Relaxed point defects in CoAs3 (Im-3)

Each is one defect in a periodic cell, named by the atoms that it adds and removes. Nearby atoms may have rearranged, and its site needn't be the most stable one. Unless it was free, the lattice is the bulk crystal's, which may come from another functional.

One interstitial Cu atom (As96Co32Cu, charge -1), relaxed in r2SCAN:
129
Lattice="8.2001 8.2001 -8.2001 8.2001 8.2001 8.2001 8.2001 -8.2001 -8.2001" pbc="T T T"
Co 14.353 2.045 -14.345
As 16.4 1.239 -13.595
As 13.538 -1.299 -12.3
As 13.538 1.3 -12.296
As 15.099 4.104 -11.062
As 17.7 4.104 -11.062
As 16.4 1.243 -10.998
Co 14.353 2.054 -10.247
Co 18.447 2.054 -10.247
As 12.301 -2.856 -9.503
As 12.302 2.859 -9.502
As 12.296 5.342 -9.501
As 20.503 5.342 -9.501
As 10.965 0.004 -9.432
As 13.609 0.001 -9.429
As 9.427 -5.414 -8.2
As 9.427 -2.767 -8.201
Cu 8.246 -0.126 -8.22
As 9.428 2.771 -8.2
As 15.163 2.805 -8.2
As 17.637 2.805 -8.201
As 9.429 5.404 -8.201
As 15.163 5.401 -8.202
As 17.636 5.401 -8.201
As 10.966 0 -6.968
As 13.608 0.001 -6.972
As 10.998 8.198 -6.96
As 13.595 8.2 -6.964
As 19.205 8.2 -6.963
As 21.801 8.199 -6.959
As 12.302 -2.858 -6.899
As 12.301 2.858 -6.898
As 12.296 5.34 -6.901
As 20.504 5.34 -6.901
Co 14.353 2.054 -6.153
Co 18.447 2.053 -6.153
Co 18.453 6.15 -6.157
Co 14.347 6.15 -6.158
Co 6.143 -2.057 -6.142
Co 10.257 -2.058 -6.142
Co 6.144 2.055 -6.14
Co 10.255 2.055 -6.141
Co 6.153 6.151 -6.147
Co 10.247 6.151 -6.147
Co 10.247 10.245 -6.145
As 8.199 -1.237 -5.42
As 8.2 1.235 -5.419
As 16.4 1.242 -5.401
As 8.2 6.959 -5.398
As 16.4 6.967 -5.413
As 16.4 9.432 -5.407
As 6.9 -4.103 -5.339
As 9.5 -4.104 -5.339
As 6.9 4.102 -5.338
As 9.5 4.102 -5.338
As 15.1 4.104 -5.339
As 17.7 4.104 -5.339
As 5.335 -1.298 -4.098
As 11.064 -1.298 -4.098
As 13.538 -1.298 -4.105
As 5.334 1.3 -4.093
As 11.065 1.301 -4.094
As 13.538 1.301 -4.102
As 11.061 6.901 -4.1
As 13.535 6.902 -4.109
As 19.265 6.902 -4.108
As 11.062 9.5 -4.096
As 13.535 9.5 -4.102
As 19.264 9.5 -4.102
As 6.899 4.098 -2.862
As 9.5 4.098 -2.862
As 15.099 4.099 -2.862
As 17.7 4.099 -2.862
As 15.099 12.304 -2.863
As 17.7 12.305 -2.863
As 8.199 -1.23 -2.794
As 8.2 1.235 -2.792
As 16.4 1.242 -2.803
As 8.2 6.96 -2.8
As 16.399 6.969 -2.783
As 16.399 9.441 -2.782
Co 14.352 -2.046 -2.055
Co 14.353 2.048 -2.055
Co 18.446 2.049 -2.055
Co 14.342 6.147 -2.062
Co 18.456 6.147 -2.062
Co 14.343 10.26 -2.058
Co 18.455 10.26 -2.059
Co 6.148 -2.047 -2.047
Co 10.252 -2.047 -2.047
Co 6.147 2.052 -2.044
Co 10.252 2.052 -2.044
Co 6.153 6.148 -2.048
Co 10.247 6.148 -2.048
As 4.095 2.861 -1.3
As 12.304 2.861 -1.3
As 12.299 5.343 -1.303
As 12.297 11.06 -1.302
As 2.798 0.002 -1.242
As 5.395 0.002 -1.238
As 11.004 0.002 -1.237
As 13.601 0.002 -1.241
As 10.994 8.202 -1.23
As 13.632 8.203 -1.233
As 6.963 2.801 0
As 9.436 2.801 0
As 15.172 2.788 0
As 6.963 5.396 -0.001
As 9.437 5.397 0
As 15.171 5.433 -0.002
As 15.17 10.971 0.001
As 15.17 13.604 -0.001
As 10.995 8.201 1.229
As 13.633 8.2 1.231
As 4.095 2.86 1.3
As 12.304 2.86 1.3
As 12.298 5.342 1.301
As 12.299 11.059 1.302
Co 6.147 2.049 2.046
Co 10.252 2.049 2.046
Co 6.153 6.147 2.046
Co 10.247 6.148 2.046
As 8.2 6.958 2.797
As 6.9 4.098 2.86
As 9.5 4.098 2.86
As 11.062 6.902 4.096
As 11.061 9.501 4.098
As 8.2 6.962 5.395
Co 10.247 6.155 6.145

One interstitial B atom (As48BCo16, charge +3), loosely relaxed in r2SCAN:
65
Lattice="-8.2001 -8.2001 0 -8.2001 0 -8.2001 0 -8.2001 -8.2001" pbc="T T T"
As -12.307 -13.497 -15.064
As -12.305 -11.02 -15.069
Co -14.354 -14.302 -14.312
Co -10.247 -10.199 -14.314
As -8.202 -6.916 -13.556
As -9.5 -12.261 -13.495
As -8.202 -9.387 -13.533
As -13.531 -15.078 -12.287
As -11.066 -15.054 -12.278
As -11.072 -9.464 -12.262
As -5.33 -9.466 -12.26
As -13.55 -9.44 -12.282
As -14.993 -12.321 -11.089
As -9.507 -12.245 -11.037
As -6.894 -12.247 -11.037
As -8.2 -9.401 -10.958
As -8.2 -6.934 -10.972
Co -10.249 -14.297 -10.218
Co -14.442 -10.23 -10.234
Co -10.27 -10.205 -10.23
Co -6.131 -10.207 -10.228
Co -10.262 -6.122 -10.22
Co -6.137 -6.123 -10.221
B -8.201 -2.706 -9.966
As -12.293 -13.503 -9.452
As -12.319 -11.02 -9.464
As -13.631 -8.154 -9.403
As -11.031 -8.17 -9.414
As -5.37 -8.171 -9.413
As -2.771 -8.154 -9.405
As -9.436 -13.549 -8.156
As -6.964 -13.55 -8.157
As -9.444 -10.96 -8.202
As -6.959 -10.961 -8.2
As -9.442 -5.42 -8.161
As -6.959 -5.422 -8.162
As -9.494 -2.85 -8.139
As -6.909 -2.851 -8.138
As -13.614 -8.15 -6.932
As -11.031 -8.148 -6.944
As -5.371 -8.15 -6.943
As -2.787 -8.149 -6.933
As -4.096 -5.296 -6.865
As -4.098 -2.819 -6.869
Co -10.251 -10.197 -6.143
Co -6.153 -10.198 -6.141
Co -10.259 -6.107 -6.123
Co -6.143 -6.108 -6.123
Co -2.049 -6.1 -6.111
Co -6.156 -2 -6.112
As -8.202 -9.362 -5.511
As -9.489 -12.244 -5.362
As -6.913 -12.246 -5.361
As -8.201 -6.888 -5.4
As -6.903 -4.062 -5.295
As -5.335 -6.854 -4.078
As -2.87 -6.877 -4.086
As -2.852 -1.24 -4.082
As -8.202 -9.229 -2.98
As -1.408 -4.12 -2.891
As -8.2 -6.792 -2.773
Co -6.15 -6.097 -2.018
Co -1.96 -2.03 -2.036
As -4.107 -5.302 -1.251
As -4.082 -2.82 -1.264

One interstitial B atom (As48BCo16, charge +1), loosely relaxed in r2SCAN:
65
Lattice="-8.2001 -8.2001 0 -8.2001 0 -8.2001 0 -8.2001 -8.2001" pbc="T T T"
B -9.117 -9.127 -15.537
As -12.295 -13.537 -15.097
As -12.311 -11.06 -15.117
Co -14.343 -14.345 -14.352
Co -10.243 -10.236 -14.374
As -8.134 -9.385 -13.593
As -8.191 -6.92 -13.593
As -15.097 -12.297 -13.538
As -9.495 -12.304 -13.538
As -13.533 -15.099 -12.313
As -11.063 -15.098 -12.312
As -13.536 -9.498 -12.297
As -11.064 -9.489 -12.286
As -15.099 -12.3 -11.073
As -9.502 -12.295 -11.067
As -8.194 -6.961 -10.996
As -8.203 -9.422 -10.923
Co -10.25 -14.342 -10.255
Co -6.156 -10.254 -10.252
Co -14.352 -10.249 -10.258
Co -6.149 -6.148 -10.255
Co -10.252 -10.248 -10.25
Co -10.242 -6.155 -10.242
As -12.301 -13.532 -9.5
As -12.302 -11.057 -9.505
As -2.796 -8.189 -9.467
As -13.613 -8.198 -9.439
As -11.014 -8.202 -9.433
As -5.411 -8.199 -9.445
As -9.41 -2.847 -8.281
As -9.433 -13.595 -8.198
As -6.963 -13.611 -8.195
As -9.437 -11.008 -8.208
As -6.965 -11.017 -8.213
As -9.414 -5.501 -8.192
As -6.955 -5.407 -8.197
As -6.943 -2.795 -8.219
As -13.595 -8.196 -6.97
As -11.009 -8.2 -6.966
As -5.487 -8.197 -6.988
As -2.823 -8.125 -7.003
As -4.104 -5.327 -6.899
As -4.093 -2.859 -6.909
Co -10.251 -10.246 -6.155
Co -6.153 -10.246 -6.157
Co -6.152 -6.145 -6.154
Co -6.129 -2.054 -6.154
Co -10.25 -6.147 -6.149
Co -2.048 -6.125 -6.142
As -8.204 -9.433 -5.398
As -8.202 -6.957 -5.389
As -6.898 -4.094 -5.34
As -1.296 -4.084 -5.34
As -5.336 -6.903 -4.112
As -2.86 -6.891 -4.11
As -5.331 -1.298 -4.091
As -2.864 -1.293 -4.104
As -6.904 -4.102 -2.87
As -1.293 -4.103 -2.883
As -8.198 -9.443 -2.813
As -8.201 -6.968 -2.798
Co -6.15 -6.152 -2.054
Co -2.057 -2.054 -2.076
As -4.099 -5.335 -1.294
As -4.101 -2.857 -1.313

One interstitial B atom (As48BCo16, charge +2, atomic moments summing to 0.6 μB), loosely relaxed in r2SCAN:
65
Lattice="-8.2001 -8.2001 0 -8.2001 0 -8.2001 0 -8.2001 -8.2001" pbc="T T T"
B -9.198 -9.211 -15.431
As -12.297 -13.541 -15.102
As -12.327 -11.073 -15.119
Co -14.342 -14.345 -14.352
Co -10.282 -10.276 -14.329
As -8.123 -9.383 -13.58
As -8.186 -6.91 -13.58
As -15.097 -12.294 -13.541
As -9.49 -12.324 -13.53
As -13.529 -15.095 -12.313
As -11.061 -15.095 -12.315
As -13.54 -9.49 -12.301
As -11.074 -9.482 -12.271
As -15.096 -12.296 -11.078
As -9.497 -12.295 -11.067
As -8.192 -6.944 -10.998
As -8.205 -9.42 -10.897
Co -10.25 -14.338 -10.257
Co -14.348 -10.246 -10.265
Co -10.242 -10.238 -10.252
Co -6.158 -10.244 -10.261
Co -6.146 -6.144 -10.256
Co -10.237 -6.145 -10.237
As -12.298 -13.525 -9.502
As -12.295 -11.052 -9.512
As -5.409 -8.194 -9.459
As -2.818 -8.183 -9.489
As -13.609 -8.195 -9.442
As -11.015 -8.194 -9.435
As -9.39 -2.822 -8.295
As -9.432 -13.588 -8.198
As -6.96 -13.606 -8.194
As -9.437 -11.006 -8.21
As -6.964 -11.018 -8.22
As -9.409 -5.537 -8.19
As -6.942 -5.407 -8.198
As -6.917 -2.817 -8.23
As -13.591 -8.194 -6.973
As -11.008 -8.205 -6.967
As -5.515 -8.203 -6.99
As -2.815 -8.113 -7.019
As -4.098 -5.327 -6.901
As -4.089 -2.859 -6.916
Co -10.25 -10.248 -6.157
Co -6.155 -10.24 -6.165
Co -10.245 -6.153 -6.158
Co -6.147 -6.158 -6.158
Co -6.129 -2.054 -6.166
Co -2.042 -6.125 -6.141
As -8.205 -9.435 -5.403
As -8.199 -6.96 -5.385
As -6.892 -4.095 -5.343
As -1.296 -4.084 -5.343
As -5.335 -6.903 -4.109
As -2.858 -6.883 -4.108
As -5.327 -1.293 -4.101
As -2.863 -1.29 -4.11
As -6.902 -4.1 -2.874
As -1.291 -4.094 -2.885
As -8.196 -9.436 -2.823
As -8.2 -6.961 -2.798
Co -6.149 -6.146 -2.054
Co -2.059 -2.043 -2.081
As -4.099 -5.331 -1.292
As -4.099 -2.853 -1.317

One interstitial Cl atom (As48ClCo16, charge +1), loosely relaxed in r2SCAN:
65
Lattice="-8.2001 -8.2001 0 -8.2001 0 -8.2001 0 -8.2001 -8.2001" pbc="T T T"
Cl -8.198 -8.208 -16.311
As -12.292 -13.513 -15.05
As -12.3 -11.042 -15.065
Co -14.336 -14.322 -14.292
Co -10.247 -10.222 -14.349
As -8.198 -9.283 -14.175
As -15.093 -12.282 -13.484
As -9.494 -12.258 -13.49
As -8.197 -6.92 -13.523
As -13.532 -15.078 -12.263
As -11.064 -15.088 -12.264
As -10.997 -9.456 -12.259
As -5.402 -9.456 -12.256
As -13.498 -9.489 -12.248
As -15.091 -12.284 -11.028
As -9.491 -12.286 -11.019
As -6.909 -12.285 -11.019
As -8.2 -6.956 -10.917
As -8.2 -9.361 -10.493
Co -10.257 -14.331 -10.206
Co -14.331 -10.247 -10.226
Co -10.203 -10.217 -10.178
Co -6.198 -10.216 -10.176
Co -10.255 -6.134 -10.208
Co -6.143 -6.133 -10.211
As -12.288 -11.038 -9.458
As -4.114 -11.039 -9.455
As -12.299 -13.515 -9.448
As -13.59 -8.189 -9.396
As -11.03 -8.167 -9.386
As -5.37 -8.166 -9.386
As -2.811 -8.19 -9.396
As -6.962 -5.407 -8.151
As -9.454 -2.86 -8.205
As -6.945 -2.86 -8.203
As -9.442 -13.59 -8.143
As -6.957 -13.592 -8.144
As -9.442 -11.031 -8.121
As -6.958 -11.032 -8.119
As -9.436 -5.408 -8.148
As -13.524 -8.169 -6.925
As -10.973 -8.178 -6.917
As -5.424 -8.178 -6.918
As -2.875 -8.167 -6.923
As -4.096 -2.843 -6.867
As -4.104 -5.315 -6.848
Co -10.257 -10.233 -6.095
Co -6.14 -10.233 -6.095
Co -10.243 -6.123 -6.097
Co -6.155 -6.123 -6.101
Co -2.058 -6.122 -6.089
Co -6.147 -2.025 -6.145
As -8.199 -6.938 -5.355
As -8.199 -9.415 -5.346
As -6.905 -4.06 -5.29
As -1.303 -4.082 -5.283
As -5.334 -6.888 -4.066
As -2.865 -6.878 -4.061
As -2.901 -1.289 -4.049
As -8.202 -9.444 -2.787
As -8.201 -6.954 -2.767
As -1.308 -4.085 -2.827
Co -6.144 -6.13 -2.009
Co -2.072 -2.049 -2.026
As -4.101 -5.316 -1.249

One interstitial Cl atom (As96ClCo32, charge -1), relaxed in r2SCAN:
129
Lattice="8.2001 8.2001 -8.2001 8.2001 8.2001 8.2001 8.2001 -8.2001 -8.2001" pbc="T T T"
Co 14.351 2.048 -14.346
As 16.4 1.24 -13.598
As 13.54 -1.299 -12.298
As 13.54 1.299 -12.297
As 15.101 4.103 -11.06
As 17.699 4.103 -11.06
As 16.4 1.242 -10.998
Co 10.261 2.062 -10.261
Co 14.354 2.054 -10.249
Co 18.446 2.054 -10.249
As 12.302 -2.862 -9.502
As 12.303 2.863 -9.501
As 12.298 5.344 -9.5
As 20.502 5.344 -9.5
As 11.006 0 -9.436
As 13.594 0.001 -9.435
As 9.434 -5.393 -8.201
As 9.435 -2.806 -8.2
Cl 8.2 0 -8.2
As 9.435 2.807 -8.2
As 15.165 2.804 -8.2
As 17.635 2.804 -8.201
As 9.434 5.393 -8.2
As 15.163 5.402 -8.201
As 17.638 5.403 -8.201
As 11.006 0.001 -6.964
As 13.594 -0.001 -6.966
As 10.997 8.201 -6.962
As 13.597 8.2 -6.963
As 19.204 8.2 -6.963
As 21.803 8.2 -6.962
As 12.304 -2.863 -6.9
As 12.302 2.863 -6.899
As 12.297 5.344 -6.901
As 20.504 5.344 -6.901
Co 14.353 2.053 -6.152
Co 18.447 2.053 -6.152
Co 14.347 6.151 -6.155
Co 18.454 6.151 -6.154
Co 6.139 -2.061 -6.14
Co 10.263 -2.062 -6.139
Co 6.139 2.062 -6.137
Co 10.262 2.063 -6.138
Co 6.152 6.154 -6.147
Co 10.248 6.154 -6.147
Co 10.249 10.248 -6.147
As 8.201 -1.24 -5.396
As 8.201 1.238 -5.394
As 16.4 1.241 -5.403
As 8.2 6.96 -5.397
As 16.4 6.96 -5.396
As 16.4 9.438 -5.393
As 6.9 -4.102 -5.335
As 9.501 -4.101 -5.335
As 6.9 4.103 -5.334
As 9.501 4.103 -5.334
As 15.102 4.102 -5.341
As 17.699 4.103 -5.341
As 5.333 -1.301 -4.1
As 11.068 -1.3 -4.099
As 13.54 -1.299 -4.104
As 5.333 1.301 -4.096
As 11.067 1.301 -4.097
As 13.539 1.299 -4.102
As 11.061 6.902 -4.098
As 13.533 6.899 -4.104
As 19.267 6.899 -4.104
As 11.06 9.499 -4.097
As 13.533 9.501 -4.101
As 19.268 9.501 -4.101
As 6.901 4.097 -2.859
As 9.499 4.098 -2.859
As 15.1 4.096 -2.867
As 17.701 4.097 -2.866
As 15.1 12.301 -2.865
As 17.7 12.302 -2.866
As 8.2 -1.238 -2.807
As 8.2 1.24 -2.805
As 16.4 1.24 -2.803
As 8.2 6.959 -2.797
As 16.4 6.962 -2.806
As 16.399 9.44 -2.804
Co 14.352 2.046 -2.053
Co 14.339 6.137 -2.064
Co 18.461 6.138 -2.063
Co 14.337 10.261 -2.06
Co 6.147 -2.048 -2.049
Co 10.253 -2.047 -2.048
Co 6.147 2.049 -2.046
Co 10.254 2.049 -2.046
Co 6.153 6.147 -2.049
Co 10.247 6.147 -2.049
As 4.097 2.856 -1.299
As 12.303 2.856 -1.299
As 12.298 5.337 -1.301
As 12.296 11.063 -1.3
As 2.798 0 -1.239
As 5.397 0 -1.237
As 11.004 0.001 -1.237
As 13.603 -0.001 -1.239
As 11.006 8.201 -1.235
As 13.595 8.198 -1.237
As 6.963 2.798 0.001
As 9.438 2.798 0
As 15.166 2.807 -0.001
As 6.965 5.396 0
As 9.436 5.396 0
As 15.166 5.393 -0.001
As 15.165 11.006 0
As 15.167 13.593 0
As 11.006 8.2 1.234
As 13.595 8.201 1.236
As 4.098 2.856 1.3
As 12.302 2.856 1.3
As 12.298 5.338 1.301
As 12.298 11.063 1.302
Co 6.147 2.048 2.048
Co 10.253 2.048 2.048
Co 6.154 6.146 2.048
Co 10.247 6.146 2.048
As 8.201 6.959 2.797
As 6.902 4.097 2.86
As 9.499 4.097 2.859
As 11.061 6.902 4.096
As 11.061 9.499 4.098
As 8.2 6.96 5.398
Co 6.152 6.152 6.146
Co 10.249 6.152 6.146
Co 10.248 10.247 6.146

One interstitial C atom (As48CCo16, charge +2, atomic moments summing to 1.5 μB), loosely relaxed in r2SCAN:
65
Lattice="-8.2001 -8.2001 0 -8.2001 0 -8.2001 0 -8.2001 -8.2001" pbc="T T T"
As -12.327 -13.489 -15.115
As -12.317 -11.012 -15.061
Co -14.395 -14.242 -14.402
Co -10.268 -10.214 -14.344
As -8.237 -9.388 -13.572
As -8.238 -6.908 -13.639
As -9.551 -12.267 -13.54
C -5.485 -8.677 -13.122
As -13.595 -15.033 -12.402
As -11.116 -15.074 -12.322
As -11.075 -9.444 -12.295
As -15.138 -12.272 -11.077
As -9.559 -12.277 -11.073
As -7.011 -12.328 -11.039
As -8.191 -9.42 -11.011
As -8.232 -6.941 -11.036
Co -10.296 -14.335 -10.267
Co -14.355 -10.224 -10.257
Co -10.257 -10.218 -10.265
Co -6.182 -6.152 -10.289
Co -10.278 -6.115 -10.261
Co -6.17 -10.304 -10.207
As -12.336 -13.528 -9.513
As -12.313 -11.046 -9.534
As -13.609 -8.192 -9.493
As -11.024 -8.173 -9.455
As -5.409 -8.213 -9.491
As -4.083 -11.039 -9.396
As -2.82 -8.181 -9.442
As -9.481 -13.577 -8.21
As -7.017 -13.562 -8.217
As -9.454 -10.992 -8.224
As -6.989 -11.001 -8.185
As -9.455 -5.359 -8.204
As -6.98 -5.371 -8.21
As -9.429 -2.774 -8.187
As -6.952 -2.764 -8.203
As -12.299 -11.022 -6.983
As -10.984 -8.159 -6.992
As -5.424 -8.163 -7.002
As -2.829 -8.167 -6.977
As -13.543 -8.078 -6.934
As -4.134 -5.299 -6.916
Co -10.253 -10.216 -6.176
Co -10.277 -6.122 -6.159
Co -6.185 -6.112 -6.169
Co -2.092 -6.113 -6.164
Co -6.169 -10.208 -6.148
Co -6.151 -1.956 -6.091
As -8.205 -9.397 -5.395
As -8.227 -6.928 -5.393
As -6.949 -12.242 -5.347
As -6.987 -4.093 -5.331
As -1.316 -4.073 -5.347
As -10.968 -9.523 -4.099
As -5.35 -9.448 -4.101
As -5.362 -6.875 -4.119
As -2.891 -6.864 -4.12
As -5.079 -2.083 -3.986
As -1.312 -4.075 -2.869
As -8.202 -9.408 -2.786
As -8.239 -6.941 -2.807
Co -6.182 -6.142 -2.05
Co -2.035 -2.026 -2.023
As -4.126 -5.317 -1.297

One interstitial C atom (As48CCo16, charge +4), loosely relaxed in r2SCAN:
65
Lattice="-8.2001 -8.2001 0 -8.2001 0 -8.2001 0 -8.2001 -8.2001" pbc="T T T"
C -9.133 -9.146 -15.413
As -12.299 -13.523 -15.101
Co -14.336 -14.338 -14.34
Co -10.299 -10.274 -14.335
As -8.108 -9.304 -13.798
As -15.098 -12.281 -13.535
As -8.177 -6.868 -13.543
As -13.527 -15.1 -12.31
As -11.066 -15.096 -12.324
As -13.528 -9.486 -12.301
As -11.055 -9.473 -12.29
As -15.095 -12.303 -11.073
As -9.503 -12.306 -11.088
As -8.185 -6.947 -11.004
As -8.208 -9.404 -10.677
Co -10.264 -14.339 -10.259
Co -14.343 -10.261 -10.27
Co -10.224 -10.233 -10.252
Co -6.186 -10.248 -10.251
Co -6.142 -6.148 -10.259
Co -10.235 -6.169 -10.21
As -12.302 -13.53 -9.503
As -12.287 -11.058 -9.512
As -2.845 -8.18 -9.514
As -13.634 -8.205 -9.443
As -11.066 -8.212 -9.442
As -5.419 -8.195 -9.449
As -9.276 -2.493 -8.297
As -9.433 -13.582 -8.2
As -6.957 -13.631 -8.188
As -6.96 -11.068 -8.211
As -9.438 -11.025 -8.197
As -9.382 -5.816 -8.191
As -6.957 -5.418 -8.215
As -6.875 -2.85 -8.223
As -2.499 -8.088 -7.107
As -13.594 -8.197 -6.971
As -11.034 -8.226 -6.967
As -5.811 -8.203 -7.023
As -4.121 -11.037 -6.942
As -4.103 -5.359 -6.906
As -4.081 -2.879 -6.923
Co -6.175 -10.215 -6.174
Co -10.24 -6.167 -6.18
Co -6.17 -6.184 -6.163
Co -6.107 -2.068 -6.174
Co -10.257 -10.255 -6.148
Co -2.034 -6.105 -6.117
As -8.232 -9.431 -5.377
As -9.48 -4.108 -5.378
As -6.898 -4.098 -5.351
As -8.217 -6.952 -5.33
As -1.299 -4.076 -5.318
As -5.337 -6.916 -4.107
As -2.859 -6.884 -4.104
As -5.344 -1.297 -4.099
As -2.88 -1.294 -4.107
As -6.924 -4.11 -2.883
As -8.193 -9.446 -2.826
As -8.211 -6.966 -2.768
As -1.284 -4.102 -2.849
Co -6.158 -6.154 -2.053
Co -2.068 -2.038 -2.086
As -4.106 -5.336 -1.279
As -4.103 -2.86 -1.313

One interstitial C atom (As48CCo16, charge +1, atomic moments summing to 0.9 μB), loosely relaxed in r2SCAN:
65
Lattice="-8.2001 -8.2001 0 -8.2001 0 -8.2001 0 -8.2001 -8.2001" pbc="T T T"
C -9.181 -9.174 -15.441
As -12.295 -13.542 -15.095
As -12.33 -11.067 -15.099
Co -14.341 -14.348 -14.349
Co -10.299 -10.278 -14.331
As -8.132 -9.339 -13.727
As -8.191 -6.893 -13.567
As -15.101 -12.3 -13.532
As -9.497 -12.316 -13.546
As -13.533 -15.103 -12.31
As -11.063 -15.096 -12.316
As -13.543 -9.494 -12.293
As -11.076 -9.481 -12.283
As -15.101 -12.302 -11.069
As -9.499 -12.297 -11.077
As -8.197 -6.964 -10.995
As -8.209 -9.426 -10.901
Co -10.252 -14.339 -10.261
Co -14.349 -10.254 -10.257
Co -6.164 -10.252 -10.252
Co -6.148 -6.15 -10.256
Co -10.25 -10.243 -10.25
Co -10.244 -6.157 -10.241
As -12.301 -13.532 -9.501
As -12.297 -11.058 -9.505
As -2.84 -8.181 -9.5
As -13.614 -8.202 -9.438
As -11.02 -8.202 -9.438
As -5.419 -8.201 -9.434
As -9.337 -2.671 -8.264
As -9.434 -13.586 -8.201
As -6.962 -13.614 -8.193
As -9.44 -11.005 -8.209
As -6.969 -11.019 -8.209
As -9.413 -5.518 -8.195
As -6.962 -5.419 -8.201
As -6.9 -2.843 -8.22
As -2.651 -8.122 -7.064
As -13.588 -8.2 -6.969
As -11.006 -8.204 -6.969
As -5.503 -8.213 -6.985
As -4.102 -5.343 -6.899
As -4.09 -2.869 -6.912
Co -6.167 -10.253 -6.152
Co -10.254 -10.247 -6.156
Co -10.246 -6.159 -6.154
Co -6.155 -6.156 -6.154
Co -6.123 -2.061 -6.163
Co -2.041 -6.115 -6.141
As -8.21 -9.435 -5.4
As -8.203 -6.96 -5.393
As -6.897 -4.099 -5.338
As -1.302 -4.082 -5.33
As -5.338 -6.903 -4.111
As -2.866 -6.883 -4.111
As -5.338 -1.301 -4.096
As -2.869 -1.293 -4.108
As -6.907 -4.105 -2.872
As -1.298 -4.097 -2.867
As -8.199 -9.44 -2.817
As -8.203 -6.966 -2.8
Co -6.151 -6.154 -2.051
Co -2.06 -2.043 -2.081
As -4.096 -5.335 -1.285
As -4.095 -2.854 -1.308

One interstitial C atom (As48CCo16, charge +3, atomic moments summing to 0.8 μB), loosely relaxed in r2SCAN:
65
Lattice="-8.2001 -8.2001 0 -8.2001 0 -8.2001 0 -8.2001 -8.2001" pbc="T T T"
C -9.122 -9.148 -15.423
As -12.299 -13.526 -15.094
Co -14.337 -14.338 -14.342
Co -10.298 -10.275 -14.332
As -8.111 -9.312 -13.773
As -9.485 -12.307 -13.564
As -15.099 -12.284 -13.538
As -8.181 -6.874 -13.547
As -13.529 -15.098 -12.311
As -11.065 -15.097 -12.319
As -13.533 -9.487 -12.3
As -11.062 -9.481 -12.288
As -15.097 -12.302 -11.074
As -9.503 -12.301 -11.081
As -8.187 -6.963 -11
As -8.206 -9.415 -10.816
Co -10.261 -14.34 -10.255
Co -14.346 -10.257 -10.266
Co -6.17 -10.254 -10.257
Co -10.241 -10.241 -10.254
Co -6.145 -6.148 -10.257
Co -10.234 -6.167 -10.214
As -12.302 -13.53 -9.501
As -12.292 -11.059 -9.507
As -5.424 -8.201 -9.455
As -2.849 -8.184 -9.508
As -13.625 -8.201 -9.439
As -11.046 -8.215 -9.436
As -9.298 -2.542 -8.278
As -9.436 -13.578 -8.196
As -6.961 -13.621 -8.187
As -9.439 -11.011 -8.206
As -6.968 -11.048 -8.222
As -9.386 -5.743 -8.191
As -6.954 -5.411 -8.21
As -6.881 -2.844 -8.221
As -2.523 -8.109 -7.094
As -13.598 -8.198 -6.968
As -11.029 -8.22 -6.963
As -5.767 -8.204 -7.021
As -4.122 -11.041 -6.932
As -4.101 -5.358 -6.904
As -4.084 -2.879 -6.916
Co -10.254 -10.255 -6.15
Co -6.176 -10.219 -6.174
Co -10.243 -6.16 -6.169
Co -6.166 -6.183 -6.161
Co -6.11 -2.068 -6.168
Co -2.036 -6.108 -6.123
As -8.228 -9.433 -5.378
As -8.217 -6.954 -5.338
As -6.898 -4.1 -5.345
As -1.298 -4.081 -5.321
As -5.336 -6.913 -4.104
As -2.858 -6.886 -4.104
As -5.339 -1.3 -4.1
As -2.874 -1.293 -4.107
As -6.917 -4.108 -2.879
As -1.286 -4.099 -2.854
As -8.196 -9.443 -2.821
As -8.208 -6.963 -2.769
Co -2.066 -2.041 -2.084
Co -6.155 -6.151 -2.05
As -4.102 -5.335 -1.275
As -4.101 -2.859 -1.309
